Relaxed structures from a DFT study of P on O's site in SiO2 (P3221)

They can include metastable forms and reference structures, such as a clean host or a free molecule. Learned potentials proposed many of the starting structures, and made any amorphous part.

A periodic cell (O95PSi48, charge +1, net moment 2 μB), relaxed in HSE06:
144
Lattice="-12.2981 4.2602 0 -2.4596 -12.7805 0 7.3788 4.2602 10.8321" pbc="T T T"
Si -8.522 -6.27 0
Si -3.613 -6.288 -0.001
Si -11.015 -2.006 0.013
Si -6.052 -1.999 0.005
Si -13.511 -6.283 0.108
O -7.016 2.576 0.548
O -4.579 -10.261 0.647
O -11.997 -6.072 0.611
O -2.154 -6.06 0.63
O -9.552 -1.765 0.629
O -7.082 -6.018 0.667
O -4.611 -1.762 0.681
O -11.975 2.468 0.651
O -9.542 -6.799 1.127
O -7.082 -2.48 1.146
O -9.451 1.849 1.127
O -4.591 1.814 1.134
O -4.619 -6.759 1.168
O -12.006 -2.546 1.17
O -2.141 -2.498 1.155
O -2.138 -10.846 1.384
Si -6.062 2.053 1.745
Si -10.991 -6.544 1.784
Si -6.068 -6.514 1.821
Si -1.163 -6.535 1.803
Si -3.586 -2.267 1.816
Si -8.538 -2.248 1.784
Si -10.913 1.984 1.763
Si -3.652 -10.689 1.891
O -11.292 0.509 2.31
O -11.515 -7.915 2.446
O -9.038 -3.63 2.437
O -6.629 0.673 2.353
O -6.577 -7.89 2.476
O -1.721 -7.86 2.519
O -4.087 -3.648 2.476
O -1.697 0.687 2.494
O -10.908 -5.406 2.922
O -1.047 -5.35 2.897
O -8.478 -1.111 2.925
O -6.009 3.143 2.93
O -3.681 -9.56 3.039
O -5.985 -5.389 2.976
O -3.492 -1.164 2.997
O 1.414 -1.2 2.976
Si 0.004 -4.277 3.449
Si -7.545 0.051 3.526
Si -7.528 -8.524 3.614
Si -9.982 -4.265 3.578
Si -5.062 -4.242 3.613
Si -2.611 0.015 3.63
Si -9.967 4.234 3.614
Si -2.655 -8.492 3.674
O -0.8 -2.95 3.928
O -10.929 -3.122 4.208
O -5.987 -3.073 4.219
O -8.471 1.177 4.204
O -8.458 -7.382 4.26
O -3.564 1.089 4.334
O 1.374 1.093 4.264
O -3.541 -7.345 4.373
O -9.061 -4.881 4.749
O 0.785 -4.872 4.722
O -6.6 -0.562 4.681
O -1.713 -9.187 4.779
O -4.166 -4.837 4.824
O -1.609 -0.596 4.776
O -9.026 3.644 4.788
O -4.159 3.603 4.775
Si -0.814 -1.923 5.142
Si -6.139 -1.94 5.346
Si -8.549 -6.257 5.41
Si 1.278 -6.27 5.366
Si 1.286 2.219 5.418
Si -8.475 2.262 5.396
Si -3.671 -6.215 5.5
Si -3.625 2.251 5.457
O 0.532 -1.677 5.95
O -7.008 2.471 6.016
O -7.106 -6.015 6.085
O -9.597 -1.759 6.059
O -4.707 -1.64 6.068
O -2.16 2.505 6.074
O 2.729 2.492 6.072
O -2.226 -5.902 6.166
O 0.236 -6.76 6.491
O -7.136 -2.448 6.499
P -2.092 -3.06 6.581
O 2.878 -2.522 6.606
O 0.281 1.7 6.57
O -4.592 1.759 6.649
O -7.1 6.032 6.561
O -4.665 -6.683 6.675
Si -1.161 -6.512 7.23
Si -8.573 -2.255 7.196
Si 1.42 -2.239 7.202
Si -6.074 1.977 7.237
Si -1.161 1.977 7.225
Si 3.754 2.014 7.222
Si -6.158 -6.555 7.27
Si -3.984 -2.22 7.366
O -1.682 -7.896 7.843
O -9.037 -3.652 7.845
O 0.769 -3.595 7.784
O -4.189 4.8 7.828
O -4.681 -3.522 7.927
O -6.604 0.589 7.862
O -1.714 0.594 7.856
O 3.264 0.63 7.878
O -1.014 -5.393 8.387
O 3.804 -5.409 8.363
O -3.612 -1.125 8.449
O 1.414 -1.14 8.37
O -6.065 3.084 8.41
O -1.054 3.085 8.391
O 3.836 3.137 8.378
O -6.187 -5.529 8.523
Si 2.337 -8.524 9.021
Si -0.074 -4.241 9.013
Si -7.539 -0.034 9.022
Si 2.342 0.003 9.037
Si -5.109 4.222 9.027
Si -0.125 4.24 9.019
Si -2.622 0.013 9.052
Si -5.326 -4.338 9.162
O -1.026 -3.109 9.648
O 1.423 -7.364 9.664
O 3.83 -3.162 9.686
O -3.56 1.143 9.68
O 1.402 1.127 9.692
O -6.01 5.39 9.665
O -1.052 5.387 9.658
O -6.247 -3.311 9.971
O -4.12 -4.881 10.077
O 0.888 -4.847 10.142
O -6.597 -0.703 10.149
O -1.681 -0.639 10.179
O 3.266 -0.645 10.184
O -4.174 3.621 10.196
O 0.835 3.638 10.162
O 5.727 3.629 10.179
Si 1.355 -6.239 10.815
Si 6.244 2.248 10.824
Si -1.096 6.555 10.765

A periodic cell (O95PSi48, charge +2, net moment 1 μB), relaxed in HSE06:
144
Lattice="-12.2981 4.2602 0 -2.4596 -12.7805 0 7.3788 4.2602 10.8321" pbc="T T T"
Si -6.193 -10.582 0.025
Si -8.533 -6.257 0.009
Si -13.443 -6.248 0.009
O -2.162 -6.138 0.398
O -12.061 2.757 0.421
O -4.718 -10.394 0.633
O -7.05 -6.076 0.607
O -9.559 -1.782 0.625
O -12.009 -6.016 0.691
O -4.529 -1.877 0.661
O -7.184 2.477 0.807
O -9.658 1.639 0.908
O -2.198 -11.046 1.106
O -4.589 -6.773 1.125
O -7.043 -2.439 1.116
O -9.521 -6.715 1.193
O -12.03 -2.395 1.215
O -4.735 1.665 1.189
O -2.005 -2.657 1.463
Si -11.055 2.106 1.515
Si -1.256 -6.473 1.685
Si -8.525 -2.321 1.732
Si -3.641 -10.785 1.763
Si -10.978 -6.499 1.827
Si -6.046 -6.545 1.772
Si -3.653 -2.246 1.932
Si -6.129 2.018 1.923
O 0.4 -3.465 1.983
O -9.005 -3.709 2.377
O -11.456 -7.901 2.46
O -6.532 -7.905 2.475
O -1.718 -7.765 2.493
O -1.626 0.628 2.498
O -4.066 -3.62 2.614
Si -1.053 -3.621 2.627
O -1.428 -5.159 2.655
O -6.725 0.739 2.744
O -3.574 -9.604 2.848
O 1.399 -1.161 2.758
O -5.985 -5.388 2.896
O -10.931 -5.38 2.989
O -8.453 -1.24 2.953
O -3.535 -1.053 2.973
O -5.962 3.169 3.018
Si -9.962 4.17 3.517
Si -7.484 -8.47 3.645
Si -2.635 -8.528 3.58
Si -9.95 -4.254 3.576
Si -5.086 -4.325 3.674
Si -7.542 -0.195 3.731
Si -2.605 0.096 3.652
O -1.237 -2.951 4.05
O -8.43 -7.318 4.243
O -10.821 -3.028 4.185
O -3.542 1.247 4.248
O -3.592 -7.48 4.329
O -6.032 -3.193 4.309
O 1.4 0.96 4.275
P 1.774 -4.122 4.494
O -1.663 -9.263 4.632
O -8.777 0.667 4.587
O -9.034 3.343 4.562
O -4.186 -4.975 4.823
O -9.045 -4.842 4.773
O -6.663 -0.781 4.917
O -1.731 -0.54 4.85
O -4.137 3.712 4.853
Si 1.305 2.171 5.341
Si -8.518 -6.22 5.416
Si 1.613 -6.242 5.402
Si -1.205 -1.969 5.357
Si -3.655 -6.35 5.47
Si -6.037 -2.146 5.533
Si -8.605 2.149 5.505
Si -3.599 2.324 5.457
O -7.087 2.253 5.949
O -2.186 -6.069 6.047
O -4.559 -1.807 6.047
O 0.273 -1.839 5.975
O 2.766 2.449 5.956
O -7.072 -5.961 6.074
O -2.15 2.551 6.106
O -9.31 -2.156 6.18
O 0.355 -6.396 6.385
O -2.133 -2.587 6.507
O 0.301 1.711 6.512
O -4.651 -6.82 6.644
O -4.605 1.759 6.59
O -7.072 6.04 6.564
O 2.714 -2.4 6.72
O -6.893 -2.72 6.773
Si -1.077 -6.443 7.142
Si 3.741 1.991 7.148
Si -3.553 -2.298 7.216
Si -6.077 1.929 7.197
Si -1.103 2.043 7.226
Si -6.104 -6.492 7.251
Si 1.193 -2.207 7.254
Si -8.353 -2.51 7.421
O -1.405 -7.884 7.799
O 3.231 0.601 7.792
O -4.08 -3.664 7.869
O 0.764 -3.586 7.941
O -6.577 0.571 7.888
O -1.664 0.716 7.935
O -4.267 4.954 7.897
O 3.396 -8.08 8.18
O -1.093 -5.366 8.336
O -3.442 -1.159 8.342
O 1.206 -1.013 8.321
O -6.107 3.132 8.275
O 3.74 3.137 8.285
O -0.885 3.189 8.337
O 3.93 -5.535 8.439
O -5.991 -5.379 8.41
Si -5.036 -4.241 9.028
Si -7.516 -0.056 9.043
Si -2.581 0.004 9.046
Si 2.272 0.016 8.953
Si -5.154 4.209 9
Si 0.078 4.315 8.955
Si 2.173 -8.594 9.1
Si -0.195 -4.253 9.062
O 1.254 -7.399 9.646
O 3.726 -3.224 9.577
O 1.423 1.196 9.63
O -0.851 5.483 9.562
O -5.95 -3.073 9.654
O -1.152 -3.127 9.689
O -3.597 1.048 9.738
O -6.111 5.27 9.798
O 3.181 -0.695 10.076
O -4.172 3.559 10.093
O -4.112 -4.866 10.198
O 0.678 -4.923 10.243
O -6.582 -0.582 10.245
O -1.631 -0.603 10.198
O 0.958 3.701 10.176
O 5.255 3.431 10.401
Si 3.706 -2.079 10.706
Si -3.649 2.227 10.83
Si 6.172 2.219 10.829
Si 1.372 2.281 10.801
Si -1.126 6.508 10.763

A periodic cell (O95PSi48, charge +3), relaxed in HSE06:
144
Lattice="-12.2981 4.2602 0 -2.4596 -12.7805 0 7.3788 4.2602 10.8321" pbc="T T T"
Si -10.945 -1.996 0.03
Si -1.178 -2.003 0.032
Si -8.709 2.205 0.024
Si -13.36 -6.416 0.074
O -6.822 -5.926 0.406
O -4.611 -10.221 0.541
O -2.009 -5.925 0.634
O -4.653 -1.773 0.613
O -9.487 -1.707 0.642
O -7.21 2.505 0.576
O -12.043 2.497 0.742
O -11.929 -6.519 0.882
O -2.184 -11.086 1.146
O -9.272 -6.247 1.131
O -7.077 -2.611 1.14
O -4.647 2.104 1.132
O -4.44 -6.65 1.211
O -11.907 -2.525 1.218
O -2.19 -2.509 1.175
O -9.593 1.914 1.345
Si -3.651 -10.772 1.719
Si -5.931 -6.347 1.678
Si -6.137 2.128 1.664
Si -1.09 -6.553 1.805
Si -3.653 -2.261 1.781
Si -8.485 -2.196 1.796
Si -10.668 -6.441 1.853
Si -11.101 1.95 1.918
O -1.688 -7.952 2.335
O -6.512 -7.742 2.316
O -1.789 0.646 2.334
O -4.132 -3.64 2.445
O 0.756 -3.749 2.481
O -9.108 -3.471 2.554
O -6.469 0.94 2.647
O -6.218 3.613 2.64
O -8.276 -0.992 2.843
O -3.603 -9.662 2.885
O -6.054 -5.309 2.894
O -3.618 -1.13 2.939
O -10.868 -5.376 3.043
O -1.059 -5.54 3.063
O 1.129 -1.295 3.192
P -7.577 4.546 3.335
Si -7.393 -8.37 3.432
Si -2.609 -8.56 3.51
Si -2.652 0.006 3.521
Si -5.072 -4.234 3.605
Si -0.147 -4.376 3.668
Si -9.99 -4.158 3.691
Si -7.431 0.086 3.653
O -8.638 -7.368 4.06
O -3.5 -7.422 4.212
O -1.098 -3.222 4.3
O -5.975 -3.086 4.27
O -8.457 1.138 4.32
O -3.54 1.12 4.262
O -10.949 -3.151 4.466
O -1.647 -9.262 4.601
Si 1.368 -0.667 4.622
O -1.624 -0.65 4.605
O 1.062 0.886 4.585
O -4.276 3.582 4.573
O -4.178 -4.939 4.742
O -8.971 -4.836 4.763
O -6.523 -0.576 4.795
O 0.793 -4.898 4.866
O 2.83 -0.888 5.223
Si -1.226 -2.017 5.323
Si -3.61 -6.308 5.37
Si -8.576 -6.21 5.426
Si -6.044 -1.98 5.438
Si -3.653 2.277 5.36
Si 1.198 2.248 5.479
Si 1.272 -6.255 5.599
Si -8.622 2.042 5.63
O 0.429 -1.627 5.795
O -7.066 -6.296 5.882
O 2.704 2.437 6.013
O -2.226 2.69 5.966
O -2.181 -6.035 6.054
O -4.586 -1.75 6.092
O -9.579 -1.716 6.247
O -7.203 2.434 6.239
O -4.616 -6.851 6.515
O -4.669 1.864 6.519
O -7.15 5.983 6.468
O -7.085 -2.493 6.553
O -2.09 -2.362 6.61
O 0.233 -6.729 6.74
O 2.683 -2.907 6.708
O 0.215 1.998 6.717
Si -6.061 -6.595 7.151
Si 1.275 -2.331 7.201
Si 3.712 1.999 7.193
Si -1.313 2.141 7.188
Si -1.272 -6.529 7.29
Si -8.486 -2.256 7.312
Si -3.588 -2.234 7.257
Si -6.064 1.987 7.31
O -1.896 0.707 7.625
O 0.363 -3.533 7.67
O 3.249 0.608 7.83
O -1.864 -7.882 7.93
O 3.265 -7.904 7.921
O -4.064 -3.647 7.855
O -4.124 4.869 7.895
O -6.424 0.568 7.966
O -6.053 -5.337 8.155
O 1.388 -1.152 8.259
O 3.844 3.127 8.323
O -5.99 3.123 8.438
O -1.315 3.134 8.445
O 4.031 -5.472 8.517
O -1.274 -5.402 8.456
O -3.519 -1.164 8.457
Si -5.094 -4.289 8.922
Si -2.584 0.059 8.932
Si 2.294 -8.53 9.046
Si -0.297 -4.246 8.974
Si 2.349 -0.05 8.987
Si -0.297 4.204 9.085
Si -5.047 4.26 9.076
Si -7.302 -0.092 9.156
O 1.314 -7.425 9.713
O -5.978 -3.163 9.65
O 1.402 1.047 9.664
O -3.485 1.122 9.724
O -5.97 5.42 9.694
O 4.042 -3.231 9.806
O -1.12 -3.122 9.773
O -1.264 5.247 9.837
O 0.858 -4.841 9.933
O -1.394 -0.487 9.883
O -4.262 -5 10.1
O 3.325 -0.723 10.063
O 0.701 3.538 10.163
O -4.119 3.634 10.23
O 5.668 3.625 10.213
O -6.307 -0.699 10.289
Si 1.322 -6.169 10.717
Si -0.944 -1.8 10.671
Si 3.934 -1.998 10.827
Si 1.282 2.179 10.803

A periodic cell (O95PSi48, charge +5), relaxed in HSE06:
144
Lattice="-12.2981 4.2602 0 -2.4596 -12.7805 0 7.3788 4.2602 10.8321" pbc="T T T"
Si -6.11 -10.519 0.043
Si -8.417 -6.318 0.055
Si -3.614 -6.24 0.063
P -12.208 -4.46 0.094
Si -1.166 -2.048 0.051
O -6.926 -6.052 0.571
O -4.591 -1.801 0.627
O -7.075 2.533 0.565
O -2.147 -5.923 0.698
O -9.597 -1.877 0.7
O -11.993 2.874 0.665
O -4.697 -10.206 0.755
O -12.153 -2.837 0.908
O -9.569 1.847 1.007
O -2.462 -11.43 1.059
O -7.073 -2.428 1.124
O -2.16 -2.377 1.204
O -4.656 1.735 1.177
O -4.525 -6.742 1.282
O -9.298 -6.746 1.351
Si -6.009 -6.477 1.83
Si -1.219 -6.524 1.839
Si -8.474 -2.239 1.849
Si -6.124 2.017 1.755
Si -3.766 -10.849 1.892
Si -3.68 -2.262 1.862
Si -10.856 2.177 1.852
O -1.62 -7.942 2.429
O 0.731 -3.393 2.389
O -6.68 0.687 2.437
O -6.559 -7.847 2.493
O -4.079 -3.693 2.465
O -8.94 -3.617 2.531
O -1.913 0.601 2.526
O -11.105 -7.953 2.799
Si -9.977 -6.842 2.773
O -0.727 -5.44 2.866
O -8.517 -1.071 2.943
O 1.508 -0.879 2.873
O -6.073 3.211 2.859
O -3.362 -9.776 2.991
O -6.057 -5.334 2.958
O -3.688 -1.181 3.044
O -10.568 -5.454 3.315
Si -7.544 -8.527 3.535
Si -2.553 -8.546 3.63
Si -5.072 -4.246 3.629
Si -0.03 -4.179 3.609
Si -7.586 0.069 3.611
Si -2.782 -0.04 3.728
Si -9.75 -4.133 3.817
Si -9.868 4.368 3.764
O -8.69 -7.24 3.964
O -3.512 -7.358 4.112
O -1.106 -3.178 4.241
O -5.955 -3.045 4.232
O -8.547 1.205 4.238
O 1.553 1.347 4.246
O -10.698 -3.005 4.415
O -3.691 1.125 4.367
O 0.971 -4.747 4.726
O -4.211 -4.931 4.808
O -1.777 -0.682 4.812
O -6.646 -0.555 4.758
O -4.319 3.662 4.803
O -1.635 -9.033 4.853
O -8.751 -4.73 4.946
O -9.248 3.621 5.023
Si -3.595 -6.315 5.347
Si -8.513 -6.24 5.406
Si -1.201 -2.062 5.42
Si -6.052 -1.914 5.376
Si 1.42 -6.086 5.519
Si -8.626 2.216 5.495
Si -3.709 2.297 5.469
Si 1.33 2.355 5.491
O -7.014 -6.433 5.871
O -2.144 -6.035 5.975
O 0.263 -1.811 6.04
O -4.6 -1.618 6.023
O -7.137 2.534 6.035
O -2.23 2.545 6.051
O -9.487 -1.532 6.291
O 2.712 2.612 6.289
O -4.537 -6.989 6.481
O 0.231 1.73 6.493
O -7.12 5.986 6.453
O 0.337 -6.591 6.591
O -2.206 -2.598 6.57
O -7.023 -2.44 6.56
O 2.73 -2.625 6.661
O -4.656 1.88 6.702
Si -6 -6.796 7.081
Si -3.668 -2.287 7.149
Si -1.163 -6.488 7.173
Si 1.251 -2.295 7.229
Si -1.189 2.034 7.176
Si -6.16 2.075 7.211
Si -8.409 -2.166 7.301
Si 3.797 1.967 7.279
O -4.387 -3.6 7.727
O -1.623 -7.91 7.783
O -6.657 0.663 7.806
O -4.108 4.672 7.824
O -8.976 -3.584 7.864
O 0.678 -3.641 7.887
O 3.302 0.589 7.911
O -1.773 0.691 7.902
O -5.994 -5.636 8.197
O 1.344 -1.135 8.347
O -1.203 -5.405 8.372
O -3.509 -1.269 8.418
O -1.051 3.108 8.36
O -6.163 3.152 8.435
O 4.138 2.983 8.521
O 4.145 -5.537 8.65
Si -5.112 -4.46 8.84
Si 2.38 -8.454 8.98
Si -0.235 -4.303 9.029
Si -2.496 -0.186 8.989
Si 2.294 -0.031 9.019
Si -5.076 4.182 8.989
Si -0.074 4.244 8.954
Si -7.423 0.078 9.066
O -1.054 5.336 9.619
O -6.249 -3.626 9.695
O 1.377 1.124 9.655
O 1.471 -7.451 9.782
O -1.146 -3.194 9.769
O 3.908 -3.188 9.829
O -5.815 5.416 9.758
O -3.674 0.786 9.856
O -4.081 -4.932 9.968
O 0.745 -4.951 10.137
O -4.159 3.478 10.134
O 0.878 3.649 10.111
O -1.623 -0.694 10.222
O 3.22 -0.664 10.185
O -6.147 -0.209 10.179
O 6.028 3.782 10.2
Si -1.1 6.515 10.694
Si -7.255 -4.046 10.82
Si -3.577 2.192 10.802
Si 1.333 2.267 10.788

A periodic cell (O95PSi48, charge -1), relaxed in HSE06:
144
Lattice="-12.2981 4.2602 0 -2.4596 -12.7805 0 7.3788 4.2602 10.8321" pbc="T T T"
Si -8.522 -6.29 0.013
Si -11.017 -2.02 0.027
Si -6.064 -2.02 0.032
Si -13.491 -6.285 0.095
O -4.587 -10.328 0.647
O -11.988 -6.057 0.627
O -11.997 2.459 0.644
O -7.058 2.576 0.582
O -2.172 -6.014 0.652
O -7.091 -5.95 0.681
O -9.563 -1.76 0.661
O -4.631 -1.772 0.714
O -9.496 1.802 1.046
O -2.166 -2.494 1.131
O -4.619 1.801 1.12
O -9.526 -6.737 1.198
O -4.633 -6.746 1.155
O -12.03 -2.513 1.186
O -7.095 -2.522 1.162
O -2.126 -10.852 1.367
Si -6.078 2.051 1.749
Si -10.991 -6.513 1.81
Si -6.077 -6.482 1.815
Si -1.18 -6.482 1.833
Si -8.544 -2.257 1.803
Si -3.585 -2.26 1.844
Si -10.929 1.97 1.75
Si -3.641 -10.735 1.882
O -11.332 0.528 2.349
O -9.046 -3.641 2.448
O -6.642 0.681 2.383
O -11.497 -7.885 2.474
O -6.591 -7.867 2.455
O -1.745 -7.82 2.53
O -4.074 -3.649 2.493
O -1.653 0.647 2.509
O -1.068 -5.307 2.927
O 1.455 -1.182 2.918
O -8.468 -1.12 2.94
O -6.002 3.15 2.927
O -3.676 -9.582 3.007
O -10.951 -5.372 2.952
O -5.976 -5.377 2.982
O -3.483 -1.143 2.997
Si -0.061 -4.19 3.517
Si -7.522 -8.512 3.601
Si -5.031 -4.253 3.645
Si -9.998 -4.248 3.596
Si -7.541 0.039 3.56
Si -9.968 4.232 3.614
Si -2.68 -8.498 3.66
Si -2.563 -0.008 3.676
O -0.843 -2.876 3.972
O -10.912 -3.078 4.209
O -8.48 1.155 4.24
O -8.454 -7.373 4.253
O -5.965 -3.095 4.25
O -3.533 1.126 4.289
O 1.367 1.087 4.263
O -3.622 -7.402 4.355
O 0.764 -4.847 4.744
O -6.588 -0.582 4.691
O -1.724 -9.197 4.754
O -9.082 -4.882 4.763
O -4.138 -4.906 4.811
O -1.616 -0.579 4.836
O -9.019 3.641 4.777
O -4.149 3.622 4.76
Si -8.555 -6.258 5.411
Si 1.291 -6.228 5.375
Si -1.007 -2.003 5.366
Si -6.07 -1.943 5.38
Si 1.266 2.214 5.411
Si -8.5 2.259 5.419
Si -3.612 2.258 5.431
Si -3.647 -6.268 5.502
O 0.538 -1.733 5.89
O -9.566 -1.717 6.04
O -4.652 -1.619 6.036
O -7.017 2.478 6.011
O -2.181 -6.167 6.133
O -7.12 -6.013 6.094
O -2.163 2.531 6.078
O 2.716 2.488 6.058
O 0.31 -6.791 6.515
O -7.121 -2.448 6.497
O -7.116 6.009 6.545
O 2.873 -2.481 6.645
O 0.269 1.715 6.574
O -4.595 1.772 6.613
O -4.669 -6.699 6.673
P -1.933 -3.167 6.848
Si -1.105 -6.592 7.248
Si -8.553 -2.238 7.18
Si 1.359 -2.247 7.178
Si -6.069 1.976 7.217
Si -1.178 1.98 7.234
Si 3.738 2.002 7.205
Si -6.147 -6.53 7.275
Si -3.762 -2.244 7.26
O -9.057 -3.631 7.82
O -4.186 4.826 7.842
O -1.564 -8.005 7.879
O 0.896 -3.631 7.868
O -4.694 -3.436 7.882
O -6.605 0.6 7.853
O -1.743 0.625 7.873
O 3.239 0.628 7.866
O 1.358 -1.119 8.344
O 3.827 -5.414 8.369
O -3.743 -1.061 8.401
O -6.046 3.082 8.394
O -1.052 3.096 8.395
O 3.844 3.125 8.355
O -6.162 -5.489 8.505
O -0.935 -5.544 8.457
Si 2.337 -8.528 8.997
Si -0.084 -4.272 8.988
Si -7.519 -0.035 9.021
Si -2.676 -0.042 9.013
Si 2.305 -0.011 9.014
Si -5.098 4.217 9.026
Si -0.094 4.224 9.023
Si -5.276 -4.272 9.093
O -1.003 5.417 9.604
O 1.407 -7.413 9.677
O 3.864 -3.165 9.703
O -3.545 1.116 9.725
O 1.403 1.133 9.696
O -6.02 5.365 9.669
O -0.997 -3.245 9.82
O -4.106 -4.864 10.044
O -6.222 -3.312 9.972
O 0.923 -4.879 10.122
O -1.707 -0.713 10.118
O 5.741 3.613 10.136
O -6.583 -0.695 10.155
O 3.247 -0.656 10.151
O -4.16 3.608 10.186
O 0.792 3.619 10.226
Si -1.11 6.565 10.729
Si 1.343 -6.26 10.803
Si 3.763 -2.019 10.828
Si 6.232 2.24 10.814

A periodic cell (O95PSi48, charge +5), relaxed in HSE06:
144
Lattice="-12.2981 4.2602 0 -2.4596 -12.7805 0 7.3788 4.2602 10.8321" pbc="T T T"
Si -6.14 -10.528 0.018
Si -8.449 -6.269 0.038
Si -3.691 -6.156 0.044
Si -1.191 -2.062 0.035
O -6.946 -6.049 0.566
O -4.655 -1.819 0.613
O -7.102 2.465 0.572
O -4.712 -10.227 0.72
O -2.226 -5.774 0.686
O -12.02 2.852 0.682
O -12.243 -2.821 0.842
P -12.835 -4.518 0.869
O -9.737 -1.862 0.892
O -2.462 -11.455 1.031
O -9.605 1.768 0.965
O -7.158 -2.414 1.09
O -2.21 -2.418 1.158
O -4.665 1.712 1.162
O -4.546 -6.699 1.284
O -9.302 -6.709 1.355
Si -1.213 -6.352 1.731
Si -3.779 -10.879 1.842
Si -6.043 -6.468 1.83
Si -3.725 -2.277 1.831
Si -6.131 1.981 1.757
Si -10.861 2.127 1.843
Si -8.52 -2.253 1.901
O -1.571 -7.961 2.16
O 0.698 -3.422 2.397
O -6.542 -7.859 2.499
O -4.127 -3.697 2.457
O -1.915 0.607 2.53
O -6.664 0.657 2.465
O -8.893 -3.655 2.599
O -11.058 -7.991 2.789
Si -9.955 -6.854 2.78
O -6.061 3.193 2.841
O -3.304 -9.758 2.882
O -0.768 -5.465 2.926
O -10.725 3.311 2.88
O -6.094 -5.34 2.975
O -3.695 -1.187 3.003
O -8.483 -1.115 3.027
O -10.553 -5.483 3.364
Si -7.53 -8.556 3.531
Si -2.483 -8.572 3.538
Si -5.098 -4.254 3.637
Si -0.03 -4.185 3.644
Si -2.797 -0.061 3.716
Si -7.556 0.042 3.655
Si -9.798 4.3 3.765
Si -9.716 -4.17 3.872
O -8.669 -7.27 3.969
O -3.304 -7.29 3.975
O 1.613 1.286 4.22
O -1.116 -3.202 4.271
O -5.96 -3.067 4.289
O -8.521 1.175 4.279
O -3.712 1.094 4.354
O -10.673 -3.043 4.466
O -1.453 -9.038 4.649
O 0.984 -4.777 4.727
O -4.198 -4.965 4.773
O -1.779 -0.702 4.781
O -6.6 -0.553 4.801
O -4.312 3.62 4.797
O -8.729 -4.782 5.004
O -9.156 3.589 5.037
Si -3.536 -6.329 5.288
Si -8.484 -6.3 5.43
Si -1.199 -2.059 5.43
Si -6.02 -1.917 5.422
Si 1.427 2.36 5.41
Si 1.445 -6.1 5.544
Si -3.703 2.253 5.472
Si -8.6 2.164 5.551
O -6.989 -6.522 5.886
O -2.12 -6.029 5.971
O 0.283 -1.805 6.003
O -4.554 -1.627 6.022
O -2.207 2.491 6.015
O -7.132 2.388 6.169
O 2.798 2.635 6.213
O -4.501 -7.113 6.326
O -9.464 -1.526 6.308
O 0.29 1.846 6.407
O -7.087 5.915 6.476
O 0.354 -6.579 6.621
O -2.174 -2.583 6.599
O -6.989 -2.4 6.628
O 2.704 -2.647 6.684
O -4.626 1.832 6.714
Si -5.911 -6.865 7.047
Si -1.138 1.996 7.131
Si -1.154 -6.483 7.185
Si 1.225 -2.292 7.227
Si -3.621 -2.217 7.195
Si -8.392 -2.137 7.339
Si -6.092 2.009 7.321
Si 3.819 1.961 7.257
O -1.623 -7.919 7.752
O -4.325 -3.531 7.796
O -1.561 0.58 7.793
O -8.953 -3.563 7.891
O 0.629 -3.627 7.886
O 3.238 0.617 7.885
O -3.984 4.647 7.891
O -5.832 -5.651 8.093
O -6.482 0.629 8.066
O 1.306 -1.123 8.336
O -1.039 3.079 8.32
O -1.226 -5.409 8.388
O -3.47 -1.156 8.396
O 4.15 2.987 8.491
O -6.087 3.172 8.458
O 4.102 -5.492 8.688
Si -5.063 -4.459 8.832
Si -0.092 4.237 8.916
Si 2.376 -8.45 8.97
Si -0.272 -4.286 9.039
Si -2.457 -0.055 8.964
Si 2.219 0.016 8.991
Si -5.007 4.195 9.034
Si -7.444 0.077 9.202
O -1.078 5.348 9.547
O -3.413 1.114 9.589
O 1.294 1.171 9.608
O -6.279 -3.697 9.651
O -5.801 5.466 9.697
O 1.441 -7.456 9.754
O -1.177 -3.18 9.782
O 3.87 -3.095 9.814
O -4.091 -4.935 10.012
O 0.719 -4.947 10.135
O 0.842 3.684 10.109
O -1.63 -0.645 10.219
O 3.133 -0.582 10.188
O 6.001 3.779 10.212
O -4.214 3.556 10.298
O -6.412 -0.323 10.517
Si -3.555 2.177 10.739
Si -1.121 6.477 10.678
Si -7.26 -4.087 10.801
Si 1.262 2.284 10.773
